Relaxed surfaces of Ce3Ni2Sn7 (Cmmm)

Miller indices refer to the conventional cell with roughly a = 4.6 Å, b = 27.3 Å, c = 4.6 Å. A slab's termination, or an adsorbate's site, needn't be the most stable one. Unless it was free, the lattice is the bulk crystal's, which may come from another functional.

A (151) slab with H added as an adsorbate (12 Ce, 1 H, 8 Ni and 28 Sn atoms, net moment 3.9 μB), relaxed in r2SCAN with the first 24 atoms held:
49
Lattice="6.4929 0 0 1.6576 15.9648 0 0 0 25.9836" pbc="T T F"
Sn 5.07 9.516 7.178
Sn 1.527 9.554 7.213
Ni 3.329 11.263 7.377
Sn 5.199 15.618 7.412
Sn 3.278 7.03 7.53
Ce 6.434 12.561 7.456
Sn 3.115 13.688 7.568
Sn 1.55 3.597 7.724
Sn 5.002 3.587 7.735
Ce 6.532 6.573 7.712
Ce 0.072 0.556 8.008
Ni 3.261 1.889 8.53
Ni 6.528 9.587 9.394
Ce 3.286 10.971 9.892
Sn 4.848 7.909 10.149
Sn 1.723 7.912 10.151
Sn 1.8 14.032 10.243
Sn 6.528 4.816 10.324
Ce 3.278 4.989 10.35
Sn 1.704 2.047 10.528
Sn 4.856 2.046 10.518
Sn 6.486 11.799 10.567
Ce 4.949 14.907 10.663
Ni 6.526 0.333 11.307
Ni 3.305 7.925 12.177
Ce 6.536 9.324 12.827
Sn 1.644 6.213 12.96
Sn 4.98 6.218 12.97
Sn 5.011 12.408 12.954
Ce 6.554 3.281 13.142
Sn 3.311 3.435 13.169
Sn 3.19 10.205 13.218
Sn 4.951 0.342 13.339
Sn 1.595 0.338 13.351
Ce 1.697 13.231 13.509
Ni 4.911 14.615 14.13
Ni 6.581 6.397 14.952
Ce 3.304 7.73 15.481
Ce 3.32 1.709 15.783
Sn 1.789 4.682 15.757
Sn 4.836 4.696 15.752
Sn 6.588 1.29 15.941
Sn 1.977 10.578 15.934
Sn 6.357 8.632 16.083
Ce 5.166 11.702 16.104
Sn 3.291 14.557 16.231
Sn 6.398 14.825 16.273
Ni 1.392 12.896 16.468
H 6.976 12.235 17.514

A (151) slab with H added as an adsorbate (12 Ce, 1 H, 8 Ni and 28 Sn atoms, net moment 4 μB), relaxed in r2SCAN with the first 24 atoms held:
49
Lattice="6.4929 0 0 1.6576 15.9648 0 0 0 25.9836" pbc="T T F"
Sn 5.07 9.516 7.178
Sn 1.527 9.554 7.213
Ni 3.329 11.263 7.377
Sn 5.199 15.618 7.412
Sn 3.278 7.03 7.53
Ce 6.434 12.561 7.456
Sn 3.115 13.688 7.568
Sn 1.55 3.597 7.724
Sn 5.002 3.587 7.735
Ce 6.532 6.573 7.712
Ce 0.072 0.556 8.008
Ni 3.261 1.889 8.53
Ni 6.528 9.587 9.394
Ce 3.286 10.971 9.892
Sn 4.848 7.909 10.149
Sn 1.723 7.912 10.151
Sn 1.8 14.032 10.243
Sn 6.528 4.816 10.324
Ce 3.278 4.989 10.35
Sn 1.704 2.047 10.528
Sn 4.856 2.046 10.518
Sn 6.486 11.799 10.567
Ce 4.949 14.907 10.663
Ni 6.526 0.333 11.307
Ni 3.293 7.916 12.174
Ce 6.501 9.292 12.838
Sn 1.631 6.215 12.975
Sn 4.948 6.202 12.975
Sn 5.081 12.421 12.966
Ce 6.521 3.276 13.15
Sn 3.281 3.455 13.178
Sn 3.208 10.202 13.203
Sn 4.968 0.334 13.345
Sn 1.607 0.375 13.33
Ce 1.781 13.276 13.61
Ni 4.914 14.637 14.095
Ni 6.532 6.363 14.943
Ce 3.304 7.79 15.514
Sn 1.611 10.614 15.69
Ce 3.282 1.688 15.777
Sn 1.767 4.688 15.764
Sn 4.801 4.678 15.777
Sn 6.509 1.215 15.96
Ce 4.859 11.554 16.053
Sn 6.35 8.525 16.206
Ni 1.78 12.977 16.165
Sn 6.436 14.645 16.258
Sn 3.523 14.704 16.35
H 3.407 9.827 16.556

A (151) slab (12 Ce, 8 Ni and 28 Sn atoms, net moment 4.1 μB), relaxed in r2SCAN with the first 24 atoms held:
48
Lattice="6.4929 0 0 1.6576 15.9648 0 0 0 25.9836" pbc="T T F"
Sn 5.07 9.516 7.178
Sn 1.527 9.554 7.213
Ni 3.329 11.263 7.377
Sn 5.199 15.618 7.412
Sn 3.278 7.03 7.53
Ce 6.434 12.561 7.456
Sn 3.115 13.688 7.568
Sn 1.55 3.597 7.724
Sn 5.002 3.587 7.735
Ce 6.532 6.573 7.712
Ce 0.072 0.556 8.008
Ni 3.261 1.889 8.53
Ni 6.528 9.587 9.394
Ce 3.286 10.971 9.892
Sn 4.848 7.909 10.149
Sn 1.723 7.912 10.151
Sn 1.8 14.032 10.243
Sn 6.528 4.816 10.324
Ce 3.278 4.989 10.35
Sn 1.704 2.047 10.528
Sn 4.856 2.046 10.518
Sn 6.486 11.799 10.567
Ce 4.949 14.907 10.663
Ni 6.526 0.333 11.307
Ni 3.298 7.924 12.182
Ce 6.515 9.31 12.825
Sn 1.623 6.209 12.945
Sn 4.982 12.419 12.922
Sn 4.965 6.211 12.983
Ce 6.551 3.27 13.146
Sn 3.304 3.445 13.169
Sn 3.172 10.193 13.247
Sn 1.603 0.344 13.341
Sn 4.973 0.345 13.336
Ce 1.684 13.249 13.602
Ni 4.952 14.631 14.094
Ni 6.584 6.376 14.958
Ce 3.245 7.704 15.48
Ce 3.319 1.687 15.773
Sn 1.781 4.656 15.769
Sn 4.827 4.683 15.755
Sn 1.875 10.537 15.937
Sn 6.555 1.231 15.952
Ce 5.051 11.656 16.03
Sn 6.278 8.606 16.077
Ni 1.633 12.959 16.122
Sn 3.452 14.65 16.254
Sn 6.397 14.717 16.328
